Relaxed structures from a DFT study of CH3NC(CH3)NCH adsorbed on Cu(111)

They can include metastable forms and reference structures, such as a clean host or a free molecule. Learned potentials proposed many of the starting structures, and made any amorphous part.

A slab (C4Cu64H7N2), relaxed in rev-vdW-DF2 with the first 32 atoms held:
77
Lattice="10.2041 0 0 -5.102 8.837 0 0 0 25" pbc="T T F"
Cu 1.276 0.736 6
Cu 3.826 0.736 6
Cu 6.378 0.736 6
Cu 8.929 0.736 6
Cu 0 2.946 6
Cu 2.551 2.946 6
Cu 5.102 2.946 6
Cu 7.653 2.946 6
Cu -1.276 5.155 6
Cu 1.275 5.155 6
Cu 3.826 5.155 6
Cu 6.378 5.155 6
Cu -2.551 7.364 6
Cu 0 7.364 6
Cu 2.551 7.364 6
Cu 5.102 7.364 6
Cu 0 0 8.083
Cu 2.551 0 8.083
Cu 5.102 0 8.083
Cu 7.653 0 8.083
Cu -1.276 2.209 8.083
Cu 1.275 2.209 8.083
Cu 3.826 2.209 8.083
Cu 6.378 2.209 8.083
Cu -2.551 4.418 8.083
Cu 0 4.418 8.083
Cu 2.551 4.418 8.083
Cu 5.102 4.418 8.083
Cu -3.827 6.628 8.083
Cu -1.276 6.628 8.083
Cu 1.276 6.628 8.083
Cu 3.826 6.628 8.083
Cu 7.634 1.497 10.135
Cu 1.24 3.69 10.143
Cu 6.344 3.7 10.133
Cu -2.588 5.911 10.13
Cu -0.031 5.894 10.135
Cu 2.523 5.911 10.147
Cu 5.07 5.909 10.137
Cu 1.251 8.121 10.142
Cu 3.802 8.124 10.148
Cu -0.007 1.505 10.187
Cu 2.537 1.486 10.189
Cu 5.055 1.476 10.182
Cu -1.295 3.69 10.161
Cu 3.783 3.692 10.162
Cu -3.858 8.139 10.162
Cu -1.308 8.136 10.171
Cu 1.257 0.673 12.245
Cu 6.39 0.754 12.19
Cu 8.889 0.759 12.197
Cu 2.515 3.034 12.215
Cu 5.077 2.979 12.192
Cu 7.589 2.972 12.206
Cu -1.351 5.217 12.196
Cu 1.251 5.21 12.199
Cu 3.801 5.19 12.21
Cu 6.328 5.176 12.211
Cu -2.587 7.347 12.19
Cu 0.002 7.349 12.175
Cu 2.53 7.389 12.217
Cu 5.055 7.37 12.201
Cu -0.132 3.064 12.297
Cu 3.878 0.704 12.354
C 1.042 2.946 13.832
N 1.698 1.768 13.878
N 3.663 0.745 14.38
H 1.202 3.638 14.678
C 2.645 1.411 14.834
H 0.236 8.4 14.774
C 4.697 0.286 15.297
H 5.334 1.126 15.626
H -0.834 8.637 16.189
C 2.454 1.806 16.265
H 1.488 2.301 16.417
H 3.258 2.489 16.585
H 2.502 0.922 16.918

A slab (C4Cu64H7N2), relaxed in rev-vdW-DF2 with the first 32 atoms held:
77
Lattice="10.2041 0 0 -5.102 8.837 0 0 0 25" pbc="T T F"
Cu 1.276 0.736 6
Cu 3.826 0.736 6
Cu 6.378 0.736 6
Cu 8.929 0.736 6
Cu 0 2.946 6
Cu 2.551 2.946 6
Cu 5.102 2.946 6
Cu 7.653 2.946 6
Cu -1.276 5.155 6
Cu 1.275 5.155 6
Cu 3.826 5.155 6
Cu 6.378 5.155 6
Cu -2.551 7.364 6
Cu 0 7.364 6
Cu 2.551 7.364 6
Cu 5.102 7.364 6
Cu 0 0 8.083
Cu 2.551 0 8.083
Cu 5.102 0 8.083
Cu 7.653 0 8.083
Cu -1.276 2.209 8.083
Cu 1.275 2.209 8.083
Cu 3.826 2.209 8.083
Cu 6.378 2.209 8.083
Cu -2.551 4.418 8.083
Cu 0 4.418 8.083
Cu 2.551 4.418 8.083
Cu 5.102 4.418 8.083
Cu -3.827 6.628 8.083
Cu -1.276 6.628 8.083
Cu 1.276 6.628 8.083
Cu 3.826 6.628 8.083
Cu 2.524 1.471 10.138
Cu 5.073 1.492 10.147
Cu 1.239 3.673 10.134
Cu 3.795 3.706 10.144
Cu 6.353 3.708 10.144
Cu -2.586 5.918 10.131
Cu -0.025 5.917 10.139
Cu 2.521 5.923 10.149
Cu 5.073 5.922 10.141
Cu -3.867 8.125 10.147
Cu -0.026 1.52 10.2
Cu 7.625 1.486 10.152
Cu -1.275 3.682 10.179
Cu -1.281 8.108 10.173
Cu 1.254 8.11 10.171
Cu 3.768 8.113 10.19
Cu 1.266 5.06 12.076
Cu -1.373 5.189 12.137
Cu 1.244 0.749 12.218
Cu 3.794 0.756 12.226
Cu 6.337 0.814 12.203
Cu 8.893 0.776 12.202
Cu 2.553 2.914 12.175
Cu 5.068 2.98 12.215
Cu 7.597 2.976 12.201
Cu 3.824 5.18 12.182
Cu 6.332 5.195 12.215
Cu -2.588 7.397 12.209
Cu 5.055 7.396 12.224
Cu -0.017 7.434 12.302
Cu 2.504 7.44 12.399
Cu -0.048 2.975 12.474
N 1.006 5.584 13.911
C 1.317 6.891 13.905
N 0.014 3.603 14.436
H -0.871 1.768 14.902
C 0.44 4.778 14.858
H 1.201 7.454 14.851
C -0.592 2.7 15.409
H -1.504 3.135 15.856
H 0.111 2.455 16.224
C 0.295 5.243 16.275
H 0.797 6.205 16.431
H -0.77 5.362 16.531
H 0.719 4.509 16.975

A slab (C4Cu64H7N2), relaxed in rev-vdW-DF2 with the first 32 atoms held:
77
Lattice="10.2041 0 0 -5.102 8.837 0 0 0 25" pbc="T T F"
Cu 1.276 0.736 6
Cu 3.826 0.736 6
Cu 6.378 0.736 6
Cu 8.929 0.736 6
Cu 0 2.946 6
Cu 2.551 2.946 6
Cu 5.102 2.946 6
Cu 7.653 2.946 6
Cu -1.276 5.155 6
Cu 1.275 5.155 6
Cu 3.826 5.155 6
Cu 6.378 5.155 6
Cu -2.551 7.364 6
Cu 0 7.364 6
Cu 2.551 7.364 6
Cu 5.102 7.364 6
Cu 0 0 8.083
Cu 2.551 0 8.083
Cu 5.102 0 8.083
Cu 7.653 0 8.083
Cu -1.276 2.209 8.083
Cu 1.275 2.209 8.083
Cu 3.826 2.209 8.083
Cu 6.378 2.209 8.083
Cu -2.551 4.418 8.083
Cu 0 4.418 8.083
Cu 2.551 4.418 8.083
Cu 5.102 4.418 8.083
Cu -3.827 6.628 8.083
Cu -1.276 6.628 8.083
Cu 1.276 6.628 8.083
Cu 3.826 6.628 8.083
Cu -0.038 1.487 10.136
Cu 2.517 1.49 10.135
Cu -1.323 3.699 10.149
Cu 1.241 3.706 10.129
Cu -2.583 5.907 10.139
Cu -0.038 5.905 10.146
Cu 2.526 5.909 10.138
Cu -3.861 8.114 10.139
Cu -1.3 8.116 10.131
Cu 1.249 8.124 10.139
Cu 3.791 8.119 10.146
Cu 5.074 1.516 10.189
Cu 7.615 1.51 10.169
Cu 3.825 3.688 10.187
Cu 6.327 3.691 10.188
Cu 5.089 5.897 10.164
Cu 3.76 0.729 12.158
Cu 6.345 0.728 12.207
Cu 1.216 0.755 12.198
Cu 8.883 0.765 12.21
Cu -0.033 2.954 12.178
Cu 2.476 2.967 12.161
Cu -1.273 5.217 12.186
Cu 1.244 5.178 12.197
Cu 3.776 5.191 12.197
Cu -2.596 7.416 12.188
Cu -0.032 7.396 12.199
Cu 2.515 7.384 12.213
Cu 5.057 7.39 12.207
Cu 7.588 2.969 12.281
Cu 6.362 5.203 12.258
Cu 5.037 2.932 12.429
C 7.394 4.419 13.817
H -1.737 4.709 14.025
N 4.919 2.925 14.438
H 3.595 1.29 14.463
H 2.838 2.835 14.919
C 3.761 2.232 15.01
N 6.802 4.246 14.967
C 5.568 3.745 15.236
H 3.916 1.983 16.071
H 3.962 4.4 16.529
C 5.034 4.162 16.582
H 5.593 5.037 16.929
H 5.163 3.363 17.329
